Relaxed structures: P42/mnm IrO2(110) on P63/mmc Be(10-11)

4 cells of IrO2(110) on 9 of Be(10-11), with [1-1-2] along [5-72-3]; the film is strained by +4.8% and −0.9% in the plane and −0.2% along its normal. The learned potential PET-MAD placed the film on the substrate, for up to three pairs of terminations. DFT then relaxed up to 6 Å on each side of the interface, with the rest of the substrate held and the rest of the film rigid, and the same atoms of each slab alone.

The interface (108 Be, 32 Ir and 64 O atoms), relaxed in r2SCAN+rVV10:
204
Lattice="7.9149 4.0756 0 -4.5228 8.1512 0 0 0 35.84" pbc="T T F"
Be -0.004 3.939 7.038
Be 2.258 3.939 7.038
Be 4.519 3.939 7.038
Be 6.781 3.939 7.038
Be -3.396 8.015 7.038
Be -1.134 8.015 7.038
Be 1.127 8.015 7.038
Be 3.389 8.015 7.038
Be 5.65 8.015 7.038
Be -1.136 2.094 7.269
Be 1.125 2.094 7.269
Be 3.387 2.094 7.269
Be -2.267 6.169 7.269
Be -0.006 6.169 7.269
Be 2.256 6.169 7.269
Be 4.517 6.169 7.269
Be 1.125 10.245 7.269
Be 3.387 10.245 7.269
Be -0.003 0.81 8.684
Be -1.134 4.886 8.684
Be 1.128 4.886 8.684
Be 3.389 4.886 8.684
Be 5.651 4.886 8.684
Be -2.264 8.961 8.684
Be -0.003 8.961 8.684
Be 2.258 8.961 8.684
Be 4.52 8.961 8.684
Be -0.002 3.002 9.029
Be 2.259 3.002 9.029
Be 4.52 3.002 9.029
Be -3.394 7.077 9.029
Be -1.133 7.077 9.029
Be 1.128 7.077 9.029
Be 3.39 7.077 9.029
Be 5.651 7.077 9.029
Be 2.259 11.153 9.029
Be 1.128 1.723 10.42
Be -2.264 5.799 10.42
Be -0.003 5.799 10.42
Be 2.259 5.799 10.42
Be 4.52 5.799 10.42
Be 6.782 5.799 10.42
Be -1.133 9.875 10.42
Be 1.128 9.875 10.42
Be 3.39 9.875 10.42
Be -1.132 3.923 10.724
Be 1.129 3.923 10.724
Be 3.391 3.923 10.724
Be 5.652 3.923 10.724
Be -2.263 7.999 10.724
Be -0.001 7.999 10.724
Be 2.26 7.999 10.724
Be 4.522 7.999 10.724
Be 3.391 12.074 10.724
Be -0.002 2.648 12.124
Be 2.28 2.659 12.107
Be -3.388 6.71 12.109
Be -1.079 6.723 12.132
Be 1.124 6.757 12.055
Be 2.238 10.821 12.121
Be 4.525 2.675 12.176
Be 3.342 6.734 12.204
Be 5.634 6.732 12.185
Be 1.159 0.762 12.43
Be -0.02 4.848 12.403
Be 2.268 4.835 12.387
Be 6.754 4.887 12.445
Be -1.066 8.896 12.407
Be 3.372 8.944 12.447
Be 1.124 8.959 12.409
Be -2.261 4.87 12.466
Be 4.501 4.873 12.479
Be -2.201 7.569 13.733
Be 3.423 11.743 13.747
Be 1.092 3.627 13.796
Be -1.123 3.577 13.879
Be 5.616 3.633 13.926
Be 1.144 5.757 13.852
Be 2.176 7.741 13.893
Be 4.486 7.691 13.9
Be 2.309 1.692 13.984
Be 3.308 3.577 14.049
Be 0.027 1.733 14.096
Be 0.051 9.922 14.107
Be 2.281 9.946 14.133
Be -1.081 5.673 14.224
Be 4.528 9.844 14.201
Be 3.327 5.875 14.265
Be 5.656 5.881 14.329
Be -0.081 7.646 14.301
Be -3.236 8.6 15.206
Be 6.93 4.452 15.397
Be 2.038 4.701 15.523
Be 4.5 4.638 15.586
Be 1.415 6.685 15.605
Be 3.29 8.676 15.584
Be 1.155 8.864 15.636
Be 1.353 2.561 15.666
Be -2.425 4.449 15.675
Be -1.193 9.344 15.716
Be -2.042 6.781 15.767
Be 3.706 10.9 15.807
Be 4.271 6.688 16.181
Be -1.22 2.458 16.445
Be 5.633 3.129 16.561
Be 3.255 3.229 16.608
Be -0.56 5.374 16.601
O 1.146 5.56 16.718
Be -0.408 7.775 16.756
O 2.737 11.724 16.773
O 0.357 2.591 16.878
O 2.257 8.678 16.852
O 3.736 6.458 17.708
O 6.195 5.764 17.814
Ir 5.377 7.683 17.936
Ir 4.547 4.561 17.975
O -0.873 4.762 18.026
O 0.819 10.773 18.016
O 2.89 3.367 18.129
Ir -1.759 6.642 18.143
Ir -0.893 9.625 18.081
Ir 0.152 0.967 18.197
Ir 0.983 4.021 18.239
Ir 1.873 7.087 18.157
Ir 2.738 10.118 18.233
O -0.042 7.78 18.252
O 4.618 9.497 18.341
O -2.495 8.48 18.428
O 0.673 2.463 19.389
O 1.546 5.545 19.376
O 2.461 8.541 19.369
O 3.155 11.668 19.399
O 4.609 4.589 20.078
O -1.633 6.582 20.142
O 5.462 7.591 20.074
O -0.745 9.654 20.121
Ir 0.657 2.503 21.332
Ir 4.192 3.033 21.302
O 2.288 3.678 21.318
O -0.129 4.397 21.3
Ir -2.039 5.047 21.308
O 6.94 5.416 21.312
Ir 1.504 5.566 21.324
Ir 5.039 6.081 21.3
O 3.137 6.727 21.323
O 0.719 7.453 21.305
Ir -1.187 8.12 21.318
Ir 2.354 8.609 21.326
O 3.98 9.783 21.335
O 1.57 10.508 21.303
Ir 3.199 11.675 21.331
O -3.088 8.768 21.353
O 4.615 4.55 22.512
O -1.604 6.587 22.512
O 5.463 7.606 22.512
O -0.756 9.644 22.512
O 0.656 2.514 23.261
O 1.504 5.57 23.261
O 2.352 8.627 23.261
O 3.2 11.684 23.261
Ir 0.23 0.985 24.474
O 2.981 3.389 24.481
Ir 1.078 4.042 24.474
Ir 4.613 4.554 24.477
O -0.823 4.696 24.482
O 6.244 5.715 24.482
O 3.829 6.446 24.481
Ir -1.606 6.591 24.477
Ir 1.926 7.098 24.474
Ir 5.461 7.61 24.477
O 0.025 7.753 24.482
O -2.39 8.483 24.481
O 4.677 9.502 24.481
Ir -0.758 9.648 24.477
Ir 2.774 10.155 24.474
O 0.873 10.809 24.482
O 0.648 2.515 25.669
O 1.496 5.572 25.669
O 2.344 8.629 25.669
O 3.192 11.686 25.669
O 4.612 4.556 26.423
O -1.607 6.593 26.423
O 5.46 7.612 26.423
O -0.759 9.65 26.423
Ir 0.649 2.519 27.577
Ir 1.497 5.575 27.577
Ir 2.345 8.632 27.577
Ir 3.193 11.689 27.577
Ir 4.184 3.029 27.673
O 2.269 3.686 27.712
O -0.123 4.406 27.722
Ir -2.035 5.066 27.673
O 6.944 5.425 27.722
Ir 5.032 6.085 27.673
O 3.117 6.743 27.712
O 0.725 7.463 27.722
Ir -1.187 8.123 27.673
O -3.102 8.78 27.712
O 3.965 9.799 27.712
O 1.573 10.519 27.722
O 4.591 4.561 28.811
O -1.628 6.599 28.811
O 5.439 7.618 28.811
O -0.779 9.656 28.811

The strained slab of P42/mnm IrO2(110) alone (32 Ir and 64 O atoms), relaxed in r2SCAN+rVV10:
96
Lattice="7.9149 4.0756 0 -4.5228 8.1512 0 0 0 25.6" pbc="T T F"
O 0.666 2.488 6.892
O 1.514 5.545 6.893
O 2.362 8.601 6.893
O 3.21 11.658 6.892
O 3 3.361 8.034
O -0.818 4.67 8.034
O 6.248 5.689 8.034
O 3.848 6.418 8.034
O 0.03 7.727 8.034
O -2.371 8.456 8.034
O 4.696 9.475 8.034
O 0.878 10.783 8.034
Ir 0.243 0.959 8.05
Ir 1.091 4.016 8.051
Ir 4.625 4.525 8.129
Ir -1.594 6.563 8.129
Ir 1.939 7.073 8.051
Ir 5.473 7.582 8.129
Ir -0.746 9.62 8.129
Ir 2.787 10.13 8.051
O 0.667 2.487 9.275
O 1.516 5.544 9.274
O 2.363 8.601 9.275
O 3.211 11.658 9.275
O 4.621 4.526 10.032
O -1.598 6.564 10.032
O 5.469 7.582 10.032
O -0.75 9.62 10.032
Ir 0.667 2.487 11.217
Ir 4.201 2.996 11.225
O 2.294 3.656 11.216
O -0.11 4.374 11.215
Ir -2.018 5.034 11.225
O 6.956 5.393 11.215
Ir 1.516 5.544 11.217
Ir 5.049 6.053 11.225
O 3.142 6.713 11.216
O 0.737 7.431 11.215
Ir -1.17 8.09 11.225
Ir 2.364 8.601 11.217
O -3.077 8.751 11.216
O 3.99 9.77 11.216
O 1.585 10.488 11.214
Ir 3.212 11.657 11.217
O 4.627 4.523 12.425
O -1.592 6.561 12.425
O 5.475 7.58 12.425
O -0.744 9.618 12.425
O 0.668 2.488 13.174
O 1.516 5.544 13.174
O 2.364 8.601 13.174
O 3.212 11.658 13.174
Ir 0.242 0.959 14.388
O 2.993 3.363 14.395
Ir 1.09 4.015 14.388
Ir 4.625 4.528 14.391
O -0.811 4.67 14.396
O 6.256 5.689 14.396
O 3.841 6.42 14.395
Ir -1.594 6.565 14.391
Ir 1.938 7.072 14.388
Ir 5.473 7.584 14.391
O 0.037 7.726 14.396
O -2.378 8.457 14.395
O 4.689 9.476 14.395
Ir -0.746 9.622 14.391
Ir 2.786 10.129 14.388
O 0.885 10.783 14.396
O 0.661 2.489 15.583
O 1.509 5.546 15.583
O 2.357 8.603 15.583
O 3.205 11.659 15.583
O 4.624 4.529 16.336
O -1.595 6.567 16.336
O 5.472 7.586 16.336
O -0.747 9.624 16.336
Ir 0.661 2.493 17.491
Ir 1.509 5.549 17.491
Ir 2.357 8.606 17.491
Ir 3.205 11.663 17.491
Ir 4.196 3.002 17.586
O 2.281 3.66 17.626
O -0.11 4.38 17.635
Ir -2.023 5.04 17.586
O 6.956 5.399 17.635
Ir 5.044 6.059 17.586
O 3.129 6.716 17.626
O 0.738 7.437 17.635
Ir -1.175 8.097 17.586
O -3.09 8.754 17.626
O 3.977 9.773 17.626
O 1.586 10.493 17.635
O 4.604 4.535 18.725
O -1.615 6.573 18.725
O 5.452 7.592 18.725
O -0.767 9.63 18.725
